Relaxed structures: P42/mnm MgF2(100) on Fm-3m LaP(100)

4 cells of MgF2(100) on 3 of LaP(100), with [001] along [001]; the film is strained by −0.1% and −1.1% in the plane and +0.8% along its normal. The learned potential PET-MAD placed the film on the substrate, for up to three pairs of terminations. DFT then relaxed up to 6 Å on each side of the interface, with the rest of the substrate held and the rest of the film rigid, and the same atoms of each slab alone.

The interface (64 F, 24 La, 32 Mg and 24 P atoms), relaxed in r2SCAN+rVV10:
144
Lattice="4.2778 4.2778 0 -8.5556 4.2778 0 0 0 56" pbc="T T F"
P -0.001 0.009 7.093
La -2.137 2.151 7.144
La 2.141 2.151 7.144
P -4.279 4.287 7.093
P -0.001 4.287 7.093
La -2.137 6.429 7.144
La 0.003 0.008 10.088
P -2.145 2.144 10.055
P 2.133 2.144 10.055
La -4.275 4.286 10.088
La 0.003 4.286 10.088
P -2.145 6.421 10.055
P 0 0 13.068
La -2.139 2.139 13.068
La 2.139 2.139 13.068
P -4.278 4.278 13.068
P 0 4.278 13.068
La -2.139 6.417 13.068
La 0 0 16.093
P -2.139 2.139 16.093
P 2.139 2.139 16.093
La -4.278 4.278 16.093
La 0 4.278 16.093
P -2.139 6.417 16.093
P 0 0 19.117
La -2.139 2.139 19.117
La 2.139 2.139 19.117
P -4.278 4.278 19.117
P 0 4.278 19.117
La -2.139 6.417 19.117
La 0 0 22.142
P -2.139 2.139 22.142
P 2.139 2.139 22.142
La -4.278 4.278 22.142
La 0 4.278 22.142
P -2.139 6.417 22.142
P -0.009 4.285 25.135
La -2.128 2.127 25.165
P -4.266 4.265 25.199
La -6.409 6.408 25.167
La -2.144 6.421 25.18
P -4.275 8.552 25.171
P 2.075 2.199 28.103
La 0.001 4.276 28.074
P -2.09 2.087 28.245
La -4.266 4.265 28.176
P -2.146 6.42 28.188
La -4.273 8.549 28.18
F -5.102 5.101 30.442
F -0.389 4.668 30.576
F -3.698 7.976 30.74
F -2.961 2.965 31.089
Mg -1.104 3.187 31.579
Mg -6.271 4.113 31.614
Mg 1.093 5.385 31.576
Mg -4.112 6.27 31.613
F -1.344 1.345 32.309
F 0.775 3.504 32.389
F -2.353 6.631 32.435
F -4.64 4.641 32.71
F -7.253 5.134 32.971
F -5.132 7.254 32.971
F -1.845 4.045 33.167
F 0.234 6.124 33.166
Mg -0.436 0.437 33.858
Mg 1.696 2.584 33.889
Mg -3.617 3.619 33.976
Mg -1.49 5.769 34.014
F -0.032 2.155 34.779
F 2.124 4.311 34.779
F -5.356 3.205 34.874
F -3.204 5.358 34.874
F -3.756 8.036 35.33
F -2.684 2.686 35.408
F -0.545 4.825 35.429
F -5.906 5.908 35.357
Mg -0.963 3.104 36.272
Mg -6.31 4.173 36.272
Mg 1.176 5.243 36.272
Mg -4.171 6.312 36.272
F -1.386 1.385 37.166
F 0.752 3.524 37.166
F -4.595 4.594 37.166
F -2.456 6.732 37.166
F -1.92 4.058 37.689
F -7.267 5.128 37.689
F 0.219 6.197 37.689
F -5.128 7.267 37.689
Mg -0.429 0.43 38.582
Mg 1.71 2.569 38.582
Mg -3.638 3.638 38.582
Mg -1.499 5.777 38.582
F -0.007 2.15 39.476
F -5.354 3.219 39.476
F 2.132 4.289 39.476
F -3.215 5.358 39.476
F -2.681 2.685 40.002
F -0.542 4.824 40.002
F -5.889 5.894 40.002
F -3.75 8.032 40.002
Mg -0.963 3.104 40.896
Mg -6.31 4.173 40.896
Mg 1.176 5.243 40.896
Mg -4.171 6.312 40.896
F -1.386 1.385 41.79
F 0.752 3.524 41.79
F -4.595 4.594 41.79
F -2.456 6.732 41.79
F -1.92 4.058 42.314
F -7.267 5.128 42.314
F 0.219 6.197 42.314
F -5.128 7.267 42.314
Mg -0.429 0.43 43.207
Mg 1.71 2.569 43.207
Mg -3.638 3.638 43.207
Mg -1.499 5.777 43.207
F -0.015 2.155 44.096
F -5.362 3.225 44.096
F 2.124 4.294 44.096
F -3.224 5.364 44.096
F -2.695 2.697 44.658
F -0.556 4.836 44.658
F -5.903 5.905 44.658
F -3.764 8.044 44.658
Mg -0.961 3.102 45.534
Mg -6.308 4.171 45.534
Mg 1.178 5.241 45.534
Mg -4.169 6.31 45.534
F -1.351 1.353 46.398
F 0.787 3.492 46.398
F -4.56 4.561 46.398
F -2.421 6.7 46.398
F -1.841 3.984 47.052
F -7.189 5.054 47.052
F 0.298 6.123 47.052
F -5.05 7.193 47.052
Mg -0.465 0.469 47.886
Mg 1.674 2.608 47.886
Mg -3.674 3.678 47.886
Mg -1.535 5.817 47.886
F 0.165 1.978 48.857
F -5.182 3.047 48.857
F 2.304 4.117 48.857
F -3.043 5.186 48.857

The strained slab of P42/mnm MgF2(100) alone (64 F and 32 Mg atoms), relaxed in r2SCAN+rVV10:
96
Lattice="4.2778 4.2778 0 -8.5556 4.2778 0 0 0 32" pbc="T T F"
F -2.524 2.525 6.903
F -0.386 4.665 6.904
F -5.73 5.731 6.902
F -3.592 7.871 6.902
Mg -1.006 3.145 7.855
Mg -6.352 4.214 7.855
Mg 1.133 5.284 7.855
Mg -4.213 6.353 7.855
F -1.312 1.313 8.688
F 0.827 3.451 8.687
F -4.521 4.521 8.689
F -2.381 6.66 8.688
F -1.887 4.026 9.346
F -7.234 5.095 9.345
F 0.252 6.165 9.346
F -5.095 7.234 9.345
Mg -0.428 0.428 10.2
Mg 1.71 2.567 10.2
Mg -3.637 3.637 10.201
Mg -1.498 5.776 10.201
F -0.023 2.162 11.082
F -5.371 3.231 11.082
F 2.116 4.301 11.082
F -3.231 5.37 11.082
F -2.696 2.696 11.652
F -0.557 4.835 11.652
F -5.904 5.904 11.652
F -3.765 8.043 11.652
Mg -0.968 3.107 12.535
Mg -6.315 4.176 12.535
Mg 1.171 5.246 12.535
Mg -4.176 6.315 12.535
F -1.391 1.388 13.429
F 0.748 3.527 13.429
F -4.6 4.596 13.429
F -2.461 6.735 13.429
F -1.925 4.061 13.953
F -7.272 5.131 13.953
F 0.214 6.2 13.953
F -5.133 7.269 13.953
Mg -0.434 0.433 14.846
Mg 1.705 2.572 14.846
Mg -3.642 3.641 14.846
Mg -1.504 5.78 14.846
F -0.012 2.152 15.74
F -5.359 3.222 15.74
F 2.127 4.291 15.74
F -3.22 5.361 15.74
F -2.686 2.688 16.265
F -0.547 4.827 16.265
F -5.894 5.896 16.265
F -3.755 8.035 16.265
Mg -0.968 3.107 17.159
Mg -6.315 4.176 17.159
Mg 1.171 5.246 17.159
Mg -4.176 6.315 17.159
F -1.391 1.388 18.053
F 0.748 3.527 18.053
F -4.6 4.596 18.053
F -2.461 6.735 18.053
F -1.925 4.061 18.577
F -7.272 5.131 18.577
F 0.214 6.2 18.577
F -5.133 7.269 18.577
Mg -0.434 0.433 19.47
Mg 1.705 2.572 19.47
Mg -3.642 3.641 19.47
Mg -1.504 5.78 19.47
F -0.02 2.158 20.359
F -5.367 3.228 20.359
F 2.119 4.297 20.359
F -3.228 5.367 20.359
F -2.699 2.7 20.921
F -0.56 4.839 20.921
F -5.908 5.908 20.921
F -3.769 8.047 20.921
Mg -0.965 3.104 21.797
Mg -6.313 4.174 21.797
Mg 1.174 5.243 21.797
Mg -4.174 6.313 21.797
F -1.356 1.356 22.662
F 0.783 3.495 22.662
F -4.565 4.564 22.662
F -2.426 6.703 22.662
F -1.846 3.987 23.316
F -7.193 5.056 23.316
F 0.293 6.126 23.316
F -5.055 7.195 23.316
Mg -0.47 0.472 24.149
Mg 1.669 2.611 24.149
Mg -3.678 3.68 24.149
Mg -1.54 5.819 24.149
F 0.161 1.981 25.12
F -5.187 3.05 25.12
F 2.3 4.12 25.12
F -3.048 5.189 25.12
